Relaxed structures: Fm-3m Al(111) on P-3m1 Ba5Ta4O15(0001)

13 cells of Al(111) on 3 of Ba5Ta4O15(0001), with [13-4] along [1-100]; the film is strained by −1.3% and −1.3% in the plane and +1.2% along its normal. The learned potential PET-MAD placed the film on the substrate, for up to three pairs of terminations. DFT then relaxed up to 6 Å on each side of the interface, with the rest of the substrate held and the rest of the film rigid, and the same atoms of each slab alone.

The interface (Al78Ba30O90Ta24), relaxed in r2SCAN+rVV10:
222
Lattice="0 10.0095 0 -8.6685 -5.0047 0 0 0 50.4" pbc="T T F"
Ba -8.667 -1.664 7.017
Ba -2.888 -1.664 7.017
Ba -5.778 3.341 7.017
O -7.263 -4.183 7.329
O -5.778 -1.631 7.335
O -7.197 0.809 7.333
O -4.373 0.821 7.329
O -1.418 0.809 7.333
O -8.667 3.374 7.335
O -2.888 3.374 7.335
O -4.308 5.813 7.333
O -1.484 5.826 7.329
Ta -5.781 0.002 8.178
Ta -0.002 0.002 8.178
Ta -2.891 5.006 8.178
Ba -5.78 -3.336 9.346
Ba -2.891 1.669 9.346
Ba -0.002 6.674 9.346
O -7.253 -0.853 9.649
O -4.303 -0.851 9.647
O -5.78 1.703 9.649
O -0.001 1.703 9.649
O -7.193 4.154 9.647
O -4.363 4.152 9.649
O -1.414 4.154 9.647
O -2.891 6.708 9.649
O -1.474 9.156 9.649
Ta -2.889 -1.667 10.693
Ta -5.779 3.337 10.693
Ta 0 3.337 10.693
O -7.224 -2.502 11.917
O -4.334 -2.502 11.917
Ba -5.779 0 11.917
O -2.889 0 11.917
Ba 0 0 11.917
O -7.224 2.502 11.917
O -4.334 2.502 11.917
O -1.445 2.502 11.917
O -5.779 5.005 11.917
Ba -2.889 5.005 11.917
O 0 5.005 11.917
O -1.445 7.507 11.917
Ta -5.779 -3.337 13.141
Ta -2.889 1.668 13.141
Ta 0 6.673 13.141
O -7.21 -4.162 14.169
O -5.779 -1.685 14.169
O -7.238 0.842 14.169
O -4.32 0.842 14.169
O -1.459 0.842 14.169
O -2.889 3.32 14.169
O -4.348 5.847 14.169
O -1.431 5.847 14.169
O 0 8.325 14.169
Ba -2.889 -1.668 14.414
Ba -5.779 3.337 14.414
Ba 0 3.337 14.414
Ta -5.779 0 15.618
Ta 0 0 15.618
Ta -2.889 5.005 15.618
O -7.203 -0.822 16.474
O -4.355 -0.822 16.474
O -1.424 -0.822 16.474
O -5.779 1.644 16.474
O 0 1.644 16.474
O -7.245 4.183 16.474
O -4.313 4.183 16.474
O -1.466 4.183 16.474
O -2.889 6.649 16.474
Ba -5.779 -3.337 17.003
Ba -2.889 1.668 17.003
Ba 0 6.673 17.003
Ba -2.889 -1.668 18.613
Ba -5.779 3.337 18.613
Ba 0 3.337 18.613
O -7.245 -4.183 19.142
O -5.779 -1.644 19.142
O -7.203 0.822 19.142
O -4.355 0.822 19.142
O -1.424 0.822 19.142
O -2.889 3.361 19.142
O -4.313 5.827 19.142
O -1.466 5.827 19.142
O 0 8.365 19.142
Ta -5.779 0 19.998
Ta 0 0 19.998
Ta -2.889 5.005 19.998
Ba -5.779 -3.337 21.202
Ba -2.889 1.668 21.202
Ba 0 6.673 21.202
O -7.238 -0.842 21.447
O -4.32 -0.842 21.447
O -1.459 -0.842 21.447
O -5.779 1.684 21.447
O 0 1.685 21.447
O -7.21 4.162 21.447
O -4.348 4.163 21.447
O -1.431 4.162 21.447
O -2.889 6.689 21.447
Ta -2.889 -1.668 22.476
Ta -5.779 3.337 22.476
Ta 0 3.337 22.476
O -7.224 -2.502 23.699
O -4.334 -2.502 23.699
Ba -5.779 0 23.699
O -2.889 0 23.699
Ba 0 0 23.699
O -7.224 2.502 23.699
O -4.334 2.502 23.699
O -1.445 2.502 23.699
O -5.779 5.005 23.699
Ba -2.889 5.005 23.699
O 0 5.005 23.699
O -1.445 7.507 23.699
Ta -5.781 -3.335 24.917
Ta -2.89 1.666 24.917
Ta -0.004 6.67 24.912
O -7.219 -4.16 25.915
O -5.788 -1.705 25.949
O -4.32 0.829 25.917
O -1.48 0.848 25.949
O -7.239 0.866 25.946
O -8.654 3.306 25.948
O -2.951 3.288 26.04
O -4.403 5.818 26.046
O -1.435 5.837 25.951
Ba -5.766 3.346 26.238
Ba 0.001 3.353 26.234
Ba -2.875 8.334 26.238
Ta -5.757 0.052 27.39
Ta -8.616 4.997 27.389
Ta -2.866 5.019 27.477
O -8.657 -3.366 28.216
O -7.179 -0.754 28.237
O -4.362 -0.82 28.221
O -5.687 1.678 28.235
O -7.176 4.238 28.235
O -1.423 4.235 28.24
O -2.762 6.656 28.243
O -1.363 9.191 28.24
Ba -5.912 -3.147 28.607
Ba -2.781 1.476 28.601
Ba -8.642 1.679 28.623
O -4.163 4.294 28.742
Al -4.237 4.24 30.548
Al -6.17 2.366 31.71
Al -1.578 3.544 31.735
Al -7.525 -2.274 31.822
Al -2.862 -1.072 31.787
Al -5.504 -0.364 31.774
Al -0.839 0.821 31.824
Al -6.812 5.008 31.762
Al -2.23 6.176 31.756
Al -8.163 0.423 31.882
Al -3.553 1.674 31.897
Al -4.81 6.894 31.873
Al -0.218 8.126 31.881
Al -6.379 -3.435 34.143
Al -4.384 -1.482 34.145
Al -5.061 1.22 34.129
Al -5.7 3.893 34.098
Al -1.055 5.043 34.139
Al -3.711 5.802 34.142
Al -1.724 7.737 34.149
Al -7.043 -0.737 34.153
Al -2.381 0.43 34.162
Al -7.712 1.972 34.157
Al -0.383 2.355 34.156
Al -3.051 3.14 34.158
Al -8.382 4.666 34.162
Al -7.915 -3.807 36.453
Al -5.914 -1.882 36.453
Al -8.581 -1.112 36.453
Al -3.914 0.043 36.453
Al -6.581 0.813 36.453
Al -1.913 1.968 36.453
Al -4.58 2.738 36.453
Al -7.248 3.508 36.453
Al -2.58 4.663 36.453
Al -5.247 5.433 36.453
Al -0.58 6.588 36.453
Al -3.247 7.358 36.453
Al -1.246 9.283 36.453
Al -7.47 -2.267 38.777
Al -2.802 -1.112 38.777
Al -5.47 -0.342 38.777
Al -8.137 0.428 38.777
Al -0.802 0.813 38.777
Al -3.469 1.583 38.777
Al -6.136 2.353 38.777
Al -1.469 3.508 38.777
Al -4.136 4.278 38.777
Al -6.803 5.048 38.777
Al -2.136 6.203 38.777
Al -4.803 6.973 38.777
Al -0.135 8.128 38.777
Al -6.357 -3.425 41.094
Al -4.357 -1.5 41.094
Al -7.024 -0.73 41.094
Al -2.356 0.425 41.094
Al -5.023 1.195 41.094
Al -7.691 1.965 41.094
Al -0.356 2.35 41.094
Al -3.023 3.12 41.094
Al -5.69 3.89 41.094
Al -8.357 4.66 41.094
Al -1.023 5.045 41.094
Al -3.69 5.815 41.094
Al -1.689 7.74 41.094
Al -7.918 -3.811 43.429
Al -5.918 -1.886 43.429
Al -8.585 -1.116 43.429
Al -3.918 0.039 43.429
Al -6.585 0.809 43.429
Al -1.917 1.963 43.429
Al -4.585 2.733 43.429
Al -7.252 3.503 43.429
Al -2.584 4.658 43.429
Al -5.251 5.428 43.429
Al -0.584 6.583 43.429
Al -3.251 7.353 43.429
Al -1.25 9.278 43.429

The strained slab of Fm-3m Al(111) alone (Al78), relaxed in r2SCAN+rVV10:
78
Lattice="0 10.0095 0 -8.6685 -5.0047 0 0 0 25.6" pbc="T T F"
Al -7.509 -2.252 7
Al -2.841 -1.097 7
Al -5.508 -0.327 7
Al -8.176 0.443 7
Al -0.841 0.828 7
Al -3.508 1.598 7
Al -6.175 2.368 7
Al -1.508 3.523 7
Al -4.175 4.293 7
Al -6.842 5.063 7
Al -2.175 6.218 7
Al -4.842 6.988 7
Al -0.174 8.142 7
Al -6.381 -3.413 9.345
Al -4.381 -1.488 9.345
Al -7.048 -0.718 9.345
Al -2.381 0.437 9.345
Al -5.048 1.207 9.345
Al -7.715 1.977 9.345
Al -0.38 2.361 9.345
Al -3.047 3.132 9.345
Al -5.715 3.901 9.345
Al -8.382 4.671 9.345
Al -1.047 5.056 9.345
Al -3.714 5.826 9.345
Al -1.714 7.751 9.345
Al -7.931 -3.796 11.638
Al -5.931 -1.871 11.638
Al -8.598 -1.101 11.638
Al -1.263 -0.716 11.638
Al -3.931 0.054 11.638
Al -6.598 0.824 11.638
Al -1.93 1.979 11.638
Al -4.597 2.749 11.638
Al -7.265 3.519 11.638
Al -2.597 4.674 11.638
Al -5.264 5.444 11.638
Al -0.597 6.598 11.638
Al -3.264 7.369 11.638
Al -7.487 -2.256 13.962
Al -2.819 -1.101 13.962
Al -5.487 -0.331 13.962
Al -8.154 0.439 13.962
Al -0.819 0.824 13.962
Al -3.486 1.594 13.962
Al -6.153 2.364 13.962
Al -1.486 3.519 13.962
Al -4.153 4.289 13.962
Al -6.82 5.059 13.962
Al -2.152 6.214 13.962
Al -4.82 6.984 13.962
Al -0.152 8.138 13.962
Al -6.374 -3.414 16.279
Al -4.374 -1.489 16.279
Al -7.041 -0.719 16.279
Al -2.373 0.436 16.279
Al -5.04 1.206 16.279
Al -7.708 1.976 16.279
Al -0.373 2.361 16.279
Al -3.04 3.131 16.279
Al -5.707 3.901 16.279
Al -8.374 4.67 16.279
Al -1.04 5.056 16.279
Al -3.707 5.826 16.279
Al -1.706 7.75 16.279
Al -7.935 -3.801 18.615
Al -5.935 -1.876 18.615
Al -8.602 -1.106 18.615
Al -1.267 -0.721 18.615
Al -3.935 0.049 18.615
Al -6.602 0.819 18.615
Al -1.934 1.974 18.615
Al -4.601 2.744 18.615
Al -7.269 3.514 18.615
Al -2.601 4.669 18.615
Al -5.268 5.439 18.615
Al -0.6 6.594 18.615
Al -3.268 7.364 18.615
